V6Au (R-3)

The starting structure is a guess, made by putting other elements into another crystal's structure, and relaxing or resizing it with learned potentials.

Method
We optimised the atoms and lattice with plane-wave r2SCAN in our DFT code, keeping the symmetry. We then ran the hybrid HSE06 (our DFT code) on the result. For comparison we relaxed it with PBEsol (our DFT code) and the machine-learned potential PET-OMAD-S.

Computing times, on virtual CPUs of a shared AMD EPYC server
Method | k-points | One run
r2SCAN (our DFT code) | 14×14×14 | 78 s on 6 CPUs
r2SCAN (VASP) | 14×14×14 | not given
PBEsol (our DFT code) | 14×14×14 | 77 s on 2 CPUs
rMS-RPBEl (VASP) | 14×14×14 | not given
r2SCAN+D3(BJ)-ATM+SOC (our DFT code) | 14×14×14 | 5.1 min on 8 CPUs
HSE06 (our DFT code) | 13×13×13 | 4.5 min on 16 CPUs
PET-OMAD-S | n/a | under 1 s on 1 CPU
One run is the wall time to compute the 7-atom cell from scratch, at fixed geometry with those k-points, plus any analysis of its bands, orbitals and charges, which differs between methods.

HSE06 tends to make a metal's bands too wide and its moments too large, so a GGA is often nearer to measurement. The density of states is a broadened average over interpolated bands, and can be 20% or more from the value at the Fermi level itself.

Structure
The crystal is trigonal, R-3 (No. 148, hexagonal axes), with a = 11.218 Å, c = 2.657 Å. Its sites are V 18f (0.1362, 0.4183, 0.018); Au 3a (0, 0, 0).

Properties
Property | Method and value
Formation energy (eV/atom) | r2SCAN gives −0.064, PBEsol gives −0.060, PET-OMAD-S gives −0.038
Volume per atom (Å³) | r2SCAN gives 13.79, PBEsol gives 13.50, PET-OMAD-S gives 13.48
Bulk modulus (GPa) | PBEsol gives 199, PET-OMAD-S gives 180
Density of states at E_F (states/eV per atom) | r2SCAN gives 0.90, HSE06 gives 0.62, PBEsol gives 0.96
Shear modulus (GPa) | PBEsol gives 64, PET-OMAD-S gives 45
Debye temperature from elasticity (K) | PBEsol gives 377, PET-OMAD-S gives 319
Highest phonon at Γ (cm⁻¹) | PBEsol gives 310, PET-OMAD-S gives 290

It has no band gap in r2SCAN, and the states at the Fermi level are mainly V d. It has none in HSE06 either.

Stability
At 0 K, PBEsol finds no imaginary vibration at the zone centre.